Relaxed surfaces of Cu3Ge (P63/mmc)

Miller indices refer to the conventional cell with roughly a = 5.2 Å, c = 4.2 Å. A slab's termination, or an adsorbate's site, needn't be the most stable one. Unless it was free, the lattice is the bulk crystal's, which may come from another functional.

A (10-10) slab (12 Cu and 4 Ge atoms), relaxed in r2SCAN:
16
Lattice="4.1908 0 0 0 5.2237 0 0 0 21.6797" pbc="T T F"
Ge 3.143 0 7.041
Cu 3.143 2.612 7.278
Cu 1.048 1.294 7.759
Cu 1.048 3.929 7.759
Cu 3.143 1.28 9.369
Cu 3.143 3.943 9.369
Cu 1.048 2.612 9.956
Ge 1.048 0 10.059
Ge 3.143 2.612 11.621
Cu 3.143 0 11.723
Cu 1.048 1.331 12.311
Cu 1.048 3.892 12.311
Cu 3.143 1.318 13.921
Cu 3.143 3.906 13.921
Cu 1.048 0 14.401
Ge 1.048 2.612 14.638

A (10-10) slab with H2O added as an adsorbate (24 Cu, 8 Ge, 2 H and 1 O atoms), relaxed in r2SCAN with the first 16 atoms held:
35
Lattice="4.1908 5.2237 0 -4.1908 5.2237 0 0 0 21.6797" pbc="T T F"
Ge -1.048 5.224 5.791
Ge 3.143 5.224 5.791
Cu -1.048 2.612 6.028
Cu -1.048 7.836 6.028
Cu -3.143 3.929 6.509
Cu 1.048 3.929 6.509
Cu -3.143 6.518 6.509
Cu 1.048 6.518 6.509
Cu -1.048 3.943 8.119
Cu 3.143 3.943 8.119
Cu -1.048 6.504 8.119
Cu 3.143 6.504 8.119
Cu 1.048 2.612 8.706
Cu 1.048 7.836 8.706
Ge -3.143 5.224 8.809
Ge 1.048 5.224 8.809
Ge -1.057 2.607 10.383
Ge -1.057 7.84 10.383
Cu -1.049 5.224 10.467
Cu 3.129 5.224 10.481
Cu 1.033 1.338 11.011
Cu 1.033 9.109 11.011
Cu 1.039 3.921 11.135
Cu 1.039 6.526 11.135
Cu -1.064 3.901 12.641
Cu -1.064 6.546 12.641
Cu 3.115 3.918 12.685
Cu 3.115 6.529 12.685
Cu -3.156 5.224 13.113
Ge 1.037 2.539 13.332
Cu 1.015 5.224 13.296
Ge 1.037 7.908 13.332
H -0.182 4.46 15.494
O 0.409 5.224 15.452
H -0.182 5.988 15.494

A (10-10) slab with H2O added as an adsorbate (24 Cu, 8 Ge, 2 H and 1 O atoms), relaxed in r2SCAN with the first 16 atoms held:
35
Lattice="4.1908 5.2237 0 -4.1908 5.2237 0 0 0 21.6797" pbc="T T F"
Ge -1.048 5.224 5.791
Ge 3.143 5.224 5.791
Cu -1.048 2.612 6.028
Cu -1.048 7.836 6.028
Cu -3.143 3.929 6.509
Cu 1.048 3.929 6.509
Cu -3.143 6.518 6.509
Cu 1.048 6.518 6.509
Cu -1.048 3.943 8.119
Cu 3.143 3.943 8.119
Cu -1.048 6.504 8.119
Cu 3.143 6.504 8.119
Cu 1.048 2.612 8.706
Cu 1.048 7.836 8.706
Ge -3.143 5.224 8.809
Ge 1.048 5.224 8.809
Ge -1.044 2.611 10.393
Ge -1.051 7.835 10.393
Cu -1.05 5.223 10.508
Cu 3.146 5.223 10.508
Cu 1.048 1.328 11.027
Cu 1.048 3.904 11.024
Cu 1.048 6.555 11.049
Cu 1.048 9.106 11.039
Cu -1.042 1.314 12.703
Cu -1.042 3.907 12.705
Cu -1.053 6.538 12.703
Cu -1.053 9.131 12.705
Cu -3.143 5.218 13.118
Cu 1.048 5.223 13.135
Ge 1.048 2.612 13.348
Ge 1.048 7.835 13.346
H 0.287 1.5 16.027
H -2.383 6.723 16.027
O 1.048 2.088 16.078

A (10-10) slab with NH3 added as an adsorbate (24 Cu, 8 Ge, 3 H and 1 N atoms), relaxed in r2SCAN with the first 16 atoms held:
36
Lattice="4.1908 5.2237 0 -4.1908 5.2237 0 0 0 21.6797" pbc="T T F"
Ge -1.048 5.224 5.791
Ge 3.143 5.224 5.791
Cu -1.048 2.612 6.028
Cu -1.048 7.836 6.028
Cu -3.143 3.929 6.509
Cu 1.048 3.929 6.509
Cu -3.143 6.518 6.509
Cu 1.048 6.518 6.509
Cu -1.048 3.943 8.119
Cu 3.143 3.943 8.119
Cu -1.048 6.504 8.119
Cu 3.143 6.504 8.119
Cu 1.048 2.612 8.706
Cu 1.048 7.836 8.706
Ge -3.143 5.224 8.809
Ge 1.048 5.224 8.809
Ge -1.049 2.612 10.381
Ge -1.049 7.836 10.381
Cu -1.04 5.224 10.473
Cu 3.133 5.224 10.475
Cu 1.046 1.341 10.997
Cu 1.046 9.107 10.997
Cu 1.046 3.93 11.164
Cu 1.046 6.517 11.164
Cu -1.041 3.911 12.662
Cu 3.134 3.912 12.666
Cu -1.041 6.537 12.662
Cu 3.134 6.536 12.666
Cu -3.142 5.224 13.102
Ge 1.045 2.518 13.318
Cu 1.05 5.224 13.342
Ge 1.045 7.929 13.318
N 1.001 5.224 15.439
H 0.03 5.224 15.73
H 1.449 4.401 15.826
H 1.449 6.046 15.826

A (10-10) slab with NH3 added as an adsorbate (24 Cu, 8 Ge, 3 H and 1 N atoms), relaxed in r2SCAN with the first 16 atoms held:
36
Lattice="4.1908 5.2237 0 -4.1908 5.2237 0 0 0 21.6797" pbc="T T F"
Ge -1.048 5.224 5.791
Ge 3.143 5.224 5.791
Cu -1.048 2.612 6.028
Cu -1.048 7.836 6.028
Cu -3.143 3.929 6.509
Cu 1.048 3.929 6.509
Cu -3.143 6.518 6.509
Cu 1.048 6.518 6.509
Cu -1.048 3.943 8.119
Cu 3.143 3.943 8.119
Cu -1.048 6.504 8.119
Cu 3.143 6.504 8.119
Cu 1.048 2.612 8.706
Cu 1.048 7.836 8.706
Ge -3.143 5.224 8.809
Ge 1.048 5.224 8.809
Ge -1.042 2.612 10.383
Ge -1.05 7.836 10.385
Cu -1.046 5.225 10.533
Cu 3.145 5.224 10.533
Cu 1.049 1.313 10.995
Cu 1.049 3.911 10.998
Cu 1.05 6.569 11.044
Cu 1.05 9.103 11.043
Cu -1.032 1.318 12.735
Cu -1.032 3.908 12.734
Cu 3.133 3.908 12.735
Cu -1.058 6.542 12.736
Cu -3.14 5.219 13.108
Cu 1.051 5.231 13.111
Ge 1.051 7.837 13.348
Ge 1.05 2.612 13.361
N 1.053 2.624 15.601
H 0.688 1.742 15.94
H 2.006 2.752 15.92
H 0.472 3.388 15.924
